Relaxed point defects in Sr2SeBr2 (P-3m1)

Each is one defect in a periodic cell, named by the atoms that it adds and removes. Nearby atoms may have rearranged, and its site needn't be the most stable one. Unless it was free, the lattice is the bulk crystal's, which may come from another functional.

Sc in place of one Sr atom (Br20ScSe10Sr19, charge -1, atomic moments summing to 1.1 μB), relaxed in r2SCAN+rVV10:
50
Lattice="11.2319 -3.8909 0 6.7392 3.8909 -9.6295 4.4928 7.7817 9.6295" pbc="T T T"
Sr 13.564 2.608 -7.85
Sr 8.956 2.68 -7.848
Br 16.023 1.491 -6.452
Br 8.652 5.372 -6.494
Br 11.241 1.369 -6.301
Br 11.223 -1.306 -3.487
Br 8.989 2.63 -3.358
Br 4.512 2.619 -3.34
Br 13.509 2.581 -3.339
Br 17.956 2.591 -3.27
Br 11.205 6.478 -3.322
Br 15.746 6.478 -3.33
Sr 11.228 1.224 -1.789
Sr 2.195 1.336 -1.783
Sr 13.475 5.181 -1.753
Sr 11.226 9.111 -1.756
Sr 6.758 1.301 -1.745
Sr 15.712 1.28 -1.704
Sr 8.969 5.182 -1.719
Sr 17.974 5.19 -1.72
Se 4.495 0.018 0.014
Se 8.989 0.026 -0.025
Se 13.437 -0.023 -0.003
Se 11.231 3.868 0.015
Se 8.99 7.795 0.046
Se 13.483 7.785 0.025
Se 17.97 7.794 0.03
Se 6.726 3.882 0.063
Se 15.707 3.891 0.061
Sc 11.167 -1.33 1.279
Sr 9.013 2.508 1.802
Sr 13.422 2.503 1.811
Sr 4.406 2.583 1.813
Sr 6.74 6.476 1.829
Sr 11.23 6.483 1.793
Sr 15.717 6.5 1.835
Sr 20.271 6.591 1.784
Br 11.215 0.917 3.141
Br 13.449 5.136 3.345
Br 18.029 5.221 3.343
Br 6.696 1.303 3.377
Br 9 5.138 3.359
Br 4.478 5.181 3.392
Br 11.235 9.085 3.358
Br 13.441 2.601 6.29
Br 6.753 6.485 6.277
Br 11.248 6.484 6.302
Sr 8.996 5.206 7.883
Sr 13.556 5.234 7.919
Se 4.52 7.779 9.598

Sc in place of one Sr atom (Br20ScSe10Sr19, charge -3, atomic moments summing to 1.1 μB), relaxed in r2SCAN+rVV10:
50
Lattice="11.2319 -3.8909 0 6.7392 3.8909 -9.6295 4.4928 7.7817 9.6295" pbc="T T T"
Sr 13.564 2.611 -7.878
Sr 8.936 2.699 -7.893
Br 16.033 1.494 -6.479
Br 8.68 5.366 -6.449
Br 11.228 1.378 -6.32
Br 11.237 -1.297 -3.5
Br 4.506 2.599 -3.338
Br 9.002 2.612 -3.339
Br 13.492 2.575 -3.339
Br 17.936 2.586 -3.253
Br 11.205 6.489 -3.305
Br 15.735 6.478 -3.32
Sr 11.245 1.195 -1.691
Sr 6.767 1.294 -1.706
Sr 15.692 1.26 -1.664
Sr 2.18 1.362 -1.695
Sr 8.97 5.178 -1.7
Sr 13.477 5.169 -1.722
Sr 17.975 5.191 -1.689
Sr 11.23 9.141 -1.711
Se 11.216 -3.861 -0.025
Se 4.487 0.01 0.013
Se 8.986 -0.021 -0.022
Se 13.489 -0.001 0
Se 11.229 3.877 0.016
Se 8.983 7.786 0.043
Se 13.48 7.786 0.027
Se 17.97 7.796 0.02
Se 6.747 3.875 0.061
Se 15.714 3.902 0.061
Sc 11.242 -1.28 1.236
Sr 9.015 2.487 1.754
Sr 13.402 2.48 1.762
Sr 4.391 2.577 1.763
Sr 6.727 6.461 1.791
Sr 11.222 6.478 1.76
Sr 15.721 6.501 1.802
Sr 20.272 6.595 1.752
Br 11.214 0.948 3.187
Br 9.001 5.133 3.347
Br 13.459 5.138 3.33
Br 18.036 5.208 3.326
Br 6.706 1.314 3.375
Br 4.476 5.18 3.385
Br 11.245 9.087 3.35
Br 13.431 2.579 6.282
Br 6.748 6.492 6.284
Br 11.22 6.486 6.281
Sr 8.991 5.216 7.913
Sr 13.55 5.237 7.888

Sc in place of one Sr atom (Br20ScSe10Sr19, charge -2, atomic moments summing to 1.4 μB), relaxed in r2SCAN+rVV10:
50
Lattice="11.2319 -3.8909 0 6.7392 3.8909 -9.6295 4.4928 7.7817 9.6295" pbc="T T T"
Sr 13.573 2.615 -7.862
Sr 8.943 2.706 -7.873
Br 16.03 1.499 -6.472
Br 8.666 5.372 -6.459
Br 11.229 1.378 -6.322
Br 11.237 -1.295 -3.504
Br 4.506 2.596 -3.343
Br 9.014 2.616 -3.343
Br 13.49 2.58 -3.339
Br 17.947 2.589 -3.257
Br 11.213 6.489 -3.303
Br 15.741 6.477 -3.316
Sr 11.24 1.19 -1.705
Sr 6.763 1.294 -1.733
Sr 15.69 1.258 -1.692
Sr 2.173 1.362 -1.71
Sr 8.967 5.174 -1.717
Sr 13.474 5.165 -1.737
Sr 17.974 5.186 -1.704
Sr 11.229 9.138 -1.732
Se 4.489 0.009 0.011
Se 8.97 -0.009 -0.027
Se 13.495 0.006 -0.006
Se 11.227 3.881 0.021
Se 8.986 7.783 0.05
Se 13.481 7.783 0.029
Se 17.968 7.793 0.022
Se 6.742 3.881 0.059
Se 15.718 3.898 0.065
Sc 11.239 -1.28 1.232
Sr 9.015 2.486 1.772
Sr 13.401 2.476 1.782
Sr 4.388 2.576 1.775
Sr 6.736 6.462 1.818
Sr 11.227 6.482 1.788
Sr 15.72 6.502 1.83
Sr 20.281 6.607 1.775
Br 11.205 0.939 3.182
Br 13.453 5.126 3.335
Br 18.034 5.214 3.326
Br 6.692 1.315 3.369
Br 8.999 5.122 3.352
Br 4.472 5.173 3.383
Br 11.244 9.089 3.353
Br 13.436 2.584 6.283
Br 6.753 6.5 6.282
Br 11.23 6.484 6.28
Sr 8.989 5.215 7.894
Sr 13.552 5.236 7.883
Se 15.712 3.903 9.603

Sc in place of one Sr atom (Br20ScSe10Sr19, atomic moments summing to 0.7 μB), relaxed in r2SCAN+rVV10:
50
Lattice="11.2319 -3.8909 0 6.7392 3.8909 -9.6295 4.4928 7.7817 9.6295" pbc="T T T"
Sr 13.53 2.606 -7.86
Sr 8.961 2.664 -7.846
Br 16.037 1.503 -6.534
Br 8.653 5.373 -6.509
Br 11.238 1.372 -6.291
Br 11.239 -1.281 -3.458
Br 8.973 2.649 -3.365
Br 13.541 2.587 -3.353
Br 4.524 2.655 -3.363
Br 17.96 2.589 -3.285
Br 11.205 6.464 -3.329
Br 15.746 6.461 -3.34
Sr 2.237 1.318 -1.848
Sr 6.746 1.317 -1.767
Sr 11.234 1.287 -1.841
Sr 13.477 5.183 -1.752
Sr 11.219 9.082 -1.765
Sr 15.732 1.3 -1.704
Sr 8.966 5.194 -1.715
Sr 17.96 5.175 -1.716
Se 11.24 -3.817 -0.033
Se 4.491 0.016 -0.006
Se 9.047 -0.025 -0.032
Se 13.401 -0.043 -0.007
Se 11.226 3.865 0.018
Se 13.474 7.796 0.027
Se 17.982 7.796 0.017
Se 6.728 3.869 0.064
Se 15.703 3.884 0.07
Se 8.989 7.8 0.052
Sc 11.227 -1.296 1.349
Sr 9.007 2.523 1.812
Sr 13.426 2.532 1.816
Sr 4.426 2.575 1.81
Sr 11.23 6.483 1.808
Sr 15.718 6.502 1.836
Sr 20.256 6.554 1.794
Sr 6.737 6.475 1.852
Br 11.217 0.915 3.13
Br 6.699 1.289 3.365
Br 9.001 5.134 3.369
Br 13.455 5.145 3.365
Br 4.462 5.166 3.381
Br 18.018 5.222 3.362
Br 11.24 9.094 3.356
Br 13.439 2.556 6.276
Br 6.739 6.461 6.275
Br 11.218 6.51 6.284
Sr 13.511 5.205 7.796
Sr 8.99 5.183 7.866

Sc in place of one Sr atom (Br38ScSe19Sr37, charge +1), relaxed in r2SCAN+rVV10:
95
Lattice="2.2464 -11.6726 -9.6295 -8.9856 -7.7817 9.6295 -15.7247 3.8909 0" pbc="T T T"
Sr 0.011 -12.913 -7.85
Sr -6.717 -9.088 -7.862
Sr -2.194 -9.1 -7.848
Sr -11.229 -9.025 -7.843
Br 0.388 -10.151 -6.534
Br -11.622 -6.263 -6.528
Br -4.446 -10.373 -6.291
Br -13.476 -10.318 -6.294
Br -8.993 -10.323 -6.285
Br -6.772 -6.501 -6.275
Br -13.455 -12.964 -3.356
Br -9.019 -12.96 -3.38
Br -4.431 -12.965 -3.369
Br -17.928 -12.92 -3.374
Br -15.736 -9.068 -3.363
Br -11.249 -9.056 -3.375
Br -6.736 -9.099 -3.359
Br -2.205 -9.098 -3.378
Br -9.028 -5.224 -3.394
Br -4.48 -5.198 -3.368
Br 0.032 -5.179 -3.382
Br -11.279 -1.314 -3.391
Br -13.501 -5.19 -3.321
Sr -6.728 -14.231 -1.907
Sr -15.702 -14.263 -1.788
Sr -11.226 -14.257 -1.778
Sr -17.954 -10.369 -1.76
Sr -13.481 -10.375 -1.778
Sr -8.999 -10.363 -1.789
Sr -4.474 -10.364 -1.787
Sr -11.255 -6.483 -1.759
Sr -6.745 -6.487 -1.805
Sr -2.226 -6.484 -1.798
Sr -13.487 -2.6 -1.758
Sr -9.003 -2.609 -1.819
Sr -4.493 -2.601 -1.803
Sr 0.009 -2.6 -1.784
Sr -15.723 -6.494 -1.745
Se -6.731 -19.242 -0.009
Se -8.799 -15.665 -0.005
Se -13.432 -15.572 0.004
Se -17.982 -15.55 -0.016
Se -20.391 -11.774 0.006
Se -15.751 -11.691 0.023
Se -11.212 -11.708 0.016
Se -6.737 -11.702 -0.014
Se -17.999 -7.816 0.03
Se -13.485 -7.807 0.027
Se -8.989 -7.783 0.003
Se -4.483 -7.771 -0.008
Se -15.736 -3.884 0.02
Se -11.228 -3.878 0.01
Se -6.74 -3.888 -0.019
Se -2.225 -3.847 -0.001
Se -13.487 0.048 0.009
Se -8.983 0.003 -0.027
Se -4.458 0.023 -0.029
Sc -6.734 -16.861 1.364
Sr -18.01 -13 1.803
Sr -13.475 -12.988 1.812
Sr -8.944 -13.001 1.791
Sr -20.262 -9.107 1.802
Sr -15.731 -9.093 1.824
Sr -11.221 -9.096 1.804
Sr -6.733 -9.069 1.767
Sr -17.984 -5.185 1.809
Sr -13.478 -5.187 1.799
Sr -8.979 -5.178 1.796
Sr -4.483 -5.166 1.783
Sr -15.724 -1.279 1.804
Sr -11.227 -1.275 1.787
Sr -6.735 -1.293 1.752
Br -22.467 -10.827 3.101
Br -11.19 -14.297 3.341
Br -18.017 -10.408 3.348
Br -8.948 -10.418 3.344
Br -13.47 -2.577 3.345
Br -4.467 -2.541 3.335
Br -13.473 -10.397 3.367
Br -20.246 -6.52 3.358
Br -15.73 -6.486 3.364
Br -11.226 -6.495 3.364
Br -6.717 -6.484 3.356
Br -17.97 -2.578 3.363
Br -8.969 -2.562 3.354
Br -11.202 -9.116 6.244
Br -22.482 -5.212 6.25
Br -8.969 -5.177 6.191
Br -13.492 -5.142 6.246
Br -15.728 -9.083 6.257
Br -17.976 -5.175 6.263
Sr -11.244 -6.493 7.709
Sr -22.424 -2.598 7.722
Sr -20.217 -6.493 7.823
Sr -15.724 -6.484 7.818

Sc in place of one Sr atom (Br20ScSe10Sr19, charge +1), relaxed in HSE06:
50
Lattice="11.2319 -3.8909 0 6.7392 3.8909 -9.6295 4.4928 7.7817 9.6295" pbc="T T T"
Sr 8.982 2.645 -7.84
Sr 13.528 2.582 -7.848
Br 16.101 1.527 -6.542
Br 8.589 5.397 -6.532
Br 11.242 1.363 -6.279
Br 11.238 -1.287 -3.409
Br 13.568 2.587 -3.339
Br 17.958 2.582 -3.263
Br 4.539 2.672 -3.341
Br 8.947 2.653 -3.344
Br 11.204 6.451 -3.324
Br 15.749 6.464 -3.323
Sr 2.279 1.295 -1.89
Sr 11.238 1.336 -1.889
Sr 6.737 1.33 -1.754
Sr 11.215 9.049 -1.775
Sr 15.745 1.309 -1.688
Sr 8.967 5.202 -1.695
Sr 13.483 5.187 -1.748
Sr 17.952 5.169 -1.703
Se 11.237 -3.671 0.003
Se 9.174 -0.102 0.007
Se 13.291 -0.112 0.028
Se 4.502 0.018 0.012
Se 11.226 3.86 0.028
Se 13.463 7.811 0.029
Se 17.984 7.799 0.023
Se 6.724 3.859 0.083
Se 15.696 3.873 0.081
Se 8.992 7.813 0.061
Sc 11.231 -1.3 1.382
Sr 9.012 2.547 1.825
Sr 4.448 2.565 1.834
Sr 13.427 2.558 1.823
Sr 11.229 6.497 1.818
Sr 15.704 6.496 1.839
Sr 20.235 6.544 1.8
Sr 6.739 6.488 1.873
Br 11.221 0.841 3.105
Br 6.725 1.266 3.348
Br 11.24 9.125 3.338
Br 9.008 5.138 3.372
Br 13.444 5.15 3.378
Br 4.446 5.161 3.359
Br 18.004 5.242 3.372
Br 13.447 2.527 6.285
Br 6.72 6.444 6.289
Br 11.196 6.544 6.299
Sr 13.453 5.172 7.732
Sr 8.983 5.178 7.871

Sc in place of one Sr atom (Br20ScSe10Sr19, atomic moments summing to 0.7 μB), relaxed in HSE06:
50
Lattice="11.2319 -3.8909 0 6.7392 3.8909 -9.6295 4.4928 7.7817 9.6295" pbc="T T T"
Sr 13.53 2.607 -7.864
Sr 8.965 2.661 -7.851
Br 16.023 1.493 -6.536
Br 8.663 5.361 -6.513
Br 11.24 1.363 -6.301
Br 11.239 -1.284 -3.437
Br 4.521 2.649 -3.351
Br 8.975 2.645 -3.352
Br 13.532 2.593 -3.34
Br 17.962 2.59 -3.276
Br 11.214 6.466 -3.317
Br 15.74 6.466 -3.324
Sr 2.243 1.313 -1.843
Sr 6.747 1.313 -1.771
Sr 11.232 1.294 -1.836
Sr 13.477 5.182 -1.751
Sr 11.22 9.081 -1.768
Sr 15.729 1.302 -1.713
Sr 8.97 5.194 -1.718
Sr 17.961 5.177 -1.719
Se 11.239 -3.819 -0.038
Se 4.493 0.016 -0.009
Se 9.044 -0.023 -0.037
Se 13.402 -0.042 -0.014
Se 11.228 3.869 0.018
Se 8.99 7.799 0.048
Se 13.473 7.794 0.019
Se 17.979 7.792 0.02
Se 6.727 3.872 0.058
Se 15.705 3.884 0.066
Sc 11.225 -1.296 1.369
Sr 9.007 2.522 1.808
Sr 13.425 2.534 1.815
Sr 4.425 2.573 1.808
Sr 6.739 6.479 1.849
Sr 11.232 6.485 1.805
Sr 15.714 6.502 1.828
Sr 20.256 6.55 1.793
Br 11.217 0.929 3.13
Br 11.243 9.094 3.347
Br 6.7 1.289 3.353
Br 9.002 5.135 3.356
Br 13.458 5.149 3.359
Br 4.466 5.168 3.368
Br 18.008 5.229 3.354
Br 13.446 2.563 6.291
Br 6.738 6.461 6.284
Br 11.218 6.504 6.288
Sr 13.502 5.204 7.804
Sr 8.99 5.185 7.867

Sc in place of one Sr atom (Br20ScSe10Sr19, charge -1, atomic moments summing to 1 μB), relaxed in HSE06:
50
Lattice="11.2319 -3.8909 0 6.7392 3.8909 -9.6295 4.4928 7.7817 9.6295" pbc="T T T"
Sr 13.558 2.614 -7.854
Sr 8.958 2.673 -7.849
Br 16.017 1.488 -6.48
Br 8.652 5.367 -6.523
Br 11.243 1.364 -6.311
Br 11.227 -1.304 -3.512
Br 4.499 2.616 -3.321
Br 8.996 2.624 -3.338
Br 13.499 2.582 -3.318
Br 17.96 2.594 -3.256
Br 11.213 6.476 -3.305
Br 15.737 6.48 -3.312
Sr 11.226 1.202 -1.778
Sr 2.171 1.345 -1.77
Sr 11.228 9.109 -1.756
Sr 6.752 1.301 -1.748
Sr 15.711 1.284 -1.704
Sr 8.973 5.178 -1.718
Sr 13.475 5.177 -1.746
Sr 17.974 5.195 -1.718
Se 4.487 0.021 0.009
Se 8.97 0.048 -0.019
Se 13.453 -0.013 0
Se 11.232 3.866 0.016
Se 8.989 7.791 0.04
Se 13.485 7.779 0.018
Se 17.975 7.794 0.035
Se 6.726 3.886 0.057
Se 15.709 3.894 0.058
Sc 11.16 -1.337 1.246
Sr 9.009 2.512 1.804
Sr 13.423 2.503 1.811
Sr 4.408 2.585 1.809
Sr 6.738 6.478 1.824
Sr 11.232 6.485 1.789
Sr 15.716 6.499 1.831
Sr 20.275 6.583 1.785
Br 11.21 0.918 3.113
Br 8.999 5.145 3.346
Br 13.45 5.138 3.339
Br 18.023 5.222 3.332
Br 6.692 1.305 3.371
Br 4.482 5.183 3.387
Br 11.24 9.081 3.355
Br 13.446 2.613 6.316
Br 6.756 6.489 6.293
Br 11.257 6.476 6.319
Sr 9 5.208 7.886
Sr 13.585 5.253 7.941
Se 4.525 7.748 9.605

Sc in place of one Sr atom (Br20ScSe10Sr19, charge -3, atomic moments summing to 1.1 μB), relaxed in HSE06:
50
Lattice="11.2319 -3.8909 0 6.7392 3.8909 -9.6295 4.4928 7.7817 9.6295" pbc="T T T"
Sr 13.563 2.606 -7.88
Sr 8.936 2.693 -7.898
Br 16.015 1.485 -6.492
Br 8.692 5.365 -6.484
Br 11.23 1.372 -6.338
Br 11.229 -1.298 -3.509
Br 4.488 2.596 -3.313
Br 9.012 2.605 -3.315
Br 13.474 2.577 -3.315
Br 11.211 6.482 -3.296
Br 15.727 6.479 -3.3
Br 17.959 2.596 -3.247
Sr 11.246 1.165 -1.66
Sr 6.758 1.296 -1.715
Sr 15.706 1.28 -1.68
Sr 2.147 1.378 -1.666
Sr 8.983 5.174 -1.695
Sr 13.477 5.165 -1.709
Sr 17.976 5.196 -1.679
Sr 11.228 9.129 -1.716
Se 4.483 0.014 0.016
Se 8.947 -0.004 -0.022
Se 13.538 0.024 0.006
Se 11.231 3.873 0.025
Se 8.985 7.781 0.039
Se 13.478 7.784 0.021
Se 17.965 7.798 0.023
Se 6.751 3.88 0.053
Se 15.718 3.903 0.057
Sc 11.241 -1.281 1.182
Sr 9.012 2.489 1.749
Sr 13.411 2.487 1.765
Sr 4.4 2.58 1.763
Sr 6.727 6.467 1.78
Sr 11.22 6.477 1.755
Sr 15.717 6.495 1.791
Sr 20.266 6.59 1.751
Br 11.217 0.957 3.155
Br 8.998 5.134 3.333
Br 13.457 5.142 3.321
Br 18.031 5.212 3.315
Br 11.248 9.082 3.342
Br 6.705 1.313 3.362
Br 4.487 5.184 3.378
Br 13.43 2.586 6.301
Br 6.746 6.502 6.31
Br 11.228 6.477 6.298
Sr 8.993 5.221 7.919
Sr 13.564 5.244 7.91
Se 15.702 3.877 9.605

Sc in place of one Sr atom (Br20ScSe10Sr19, charge -2, atomic moments summing to 1.3 μB), relaxed in HSE06:
50
Lattice="11.2319 -3.8909 0 6.7392 3.8909 -9.6295 4.4928 7.7817 9.6295" pbc="T T T"
Sr 13.574 2.614 -7.866
Sr 8.939 2.707 -7.88
Br 16.028 1.5 -6.489
Br 8.665 5.374 -6.486
Br 11.227 1.374 -6.338
Br 11.233 -1.298 -3.522
Br 4.498 2.59 -3.319
Br 9.019 2.605 -3.322
Br 13.478 2.582 -3.314
Br 11.219 6.494 -3.284
Br 15.733 6.482 -3.296
Br 17.956 2.595 -3.247
Sr 11.238 1.163 -1.685
Sr 6.761 1.288 -1.731
Sr 15.694 1.264 -1.698
Sr 2.15 1.371 -1.691
Sr 8.974 5.168 -1.718
Sr 13.472 5.163 -1.733
Sr 17.977 5.193 -1.702
Sr 11.231 9.14 -1.729
Se 4.486 0.011 0.013
Se 8.95 0.002 -0.026
Se 13.519 0.018 -0.002
Se 11.229 3.882 0.023
Se 8.987 7.78 0.046
Se 13.483 7.775 0.023
Se 17.965 7.791 0.025
Se 6.744 3.886 0.052
Se 15.718 3.902 0.06
Sc 11.238 -1.28 1.192
Sr 9.015 2.481 1.767
Sr 13.402 2.475 1.785
Sr 4.39 2.578 1.774
Sr 6.734 6.462 1.812
Sr 11.229 6.482 1.785
Sr 15.717 6.501 1.826
Sr 20.282 6.61 1.774
Br 11.207 0.933 3.158
Br 8.998 5.124 3.339
Br 13.455 5.13 3.328
Br 18.029 5.215 3.313
Br 11.245 9.086 3.346
Br 6.692 1.314 3.362
Br 4.479 5.176 3.38
Br 13.441 2.593 6.301
Br 6.753 6.505 6.298
Br 11.235 6.476 6.288
Sr 8.991 5.223 7.899
Sr 13.564 5.247 7.902
Se 15.71 3.88 9.601
